Relaxed structures: P63/mmc Re(0001) on R-3c Ga2O3(0001)

3 cells of Re(0001) on 1 of Ga2O3(0001), with [1-100] along [1-210]; the film is strained by +4.6% and +4.6% in the plane and −3.0% along its normal. The learned potential PET-MAD placed the film on the substrate, for up to three pairs of terminations. DFT then relaxed up to 6 Å on each side of the interface, with the rest of the substrate held and the rest of the film rigid, and the same atoms of each slab alone.

The interface (Ga16O24Re18), relaxed in r2SCAN+rVV10:
58
Lattice="4.9855 0 0 -2.4927 4.3175 0 0 0 43.2" pbc="T T F"
Ga 0 2.878 7.223
O 1.554 0.06 7.358
O 4.155 1.317 7.359
O 1.766 2.94 7.357
Ga 2.492 1.438 8.247
Ga 4.985 0 8.6
O 3.268 0.106 9.597
O 0.952 1.434 9.598
O 3.258 2.776 9.597
Ga -0.001 2.879 10.453
Ga 2.493 1.44 11.016
O -0.756 1.568 11.847
O 1.513 2.878 11.847
O -0.756 4.188 11.847
Ga 0 0 12.671
Ga 0 2.878 13.26
O 3.473 0 14.084
O 0.756 1.31 14.084
O -1.736 3.008 14.084
Ga 2.493 1.439 14.908
Ga 0 0 15.497
O 1.736 0.129 16.321
O 4.005 1.439 16.321
O 1.736 2.749 16.321
Ga 0 2.878 17.145
Ga 2.493 1.439 17.734
O 0.753 1.565 18.551
O -1.513 2.881 18.551
O 0.76 4.187 18.551
Ga -2.493 4.317 19.356
Ga 0 2.877 19.962
O 1.54 0.01 20.792
O 4.205 1.327 20.792
O 1.732 2.976 20.792
Ga 2.492 1.438 21.768
Ga 2.492 4.316 22.1
O 3.338 0.134 23.024
O 0.94 1.355 23.024
O 3.197 2.822 23.024
Ga -0.001 2.876 23.483
Re 3.354 0.064 25.4
Re 0.871 1.367 25.404
Re 3.243 2.864 25.404
Re 2.487 1.421 27.445
Re -0.012 2.856 27.397
Re 2.481 4.303 27.442
Re 3.343 0.026 29.696
Re 0.849 1.474 29.694
Re -1.636 2.909 29.694
Re 0.014 0.016 31.762
Re 2.507 1.456 31.762
Re 0.014 2.895 31.762
Re 3.341 0.015 33.975
Re 0.848 1.454 33.975
Re -1.644 2.893 33.975
Re 0.018 0.011 35.981
Re 2.51 1.45 35.981
Re 0.018 2.889 35.981

The strained slab of P63/mmc Re(0001) alone (Re18), relaxed in r2SCAN+rVV10:
18
Lattice="4.9855 0 0 -2.4927 4.3175 0 0 0 24" pbc="T T F"
Re 0.811 1.398 6.72
Re 3.304 2.837 6.72
Re 0.811 4.276 6.72
Re 2.466 1.385 8.724
Re -0.027 2.824 8.724
Re 2.466 4.264 8.724
Re 3.333 0.006 10.988
Re 0.84 1.445 10.988
Re -1.653 2.884 10.988
Re 2.496 1.432 13.056
Re 0.003 2.871 13.056
Re 2.496 4.31 13.056
Re 0.837 1.43 15.269
Re -1.656 2.869 15.269
Re 0.837 4.309 15.269
Re 2.499 1.426 17.276
Re 0.006 2.865 17.276
Re 2.499 4.304 17.276
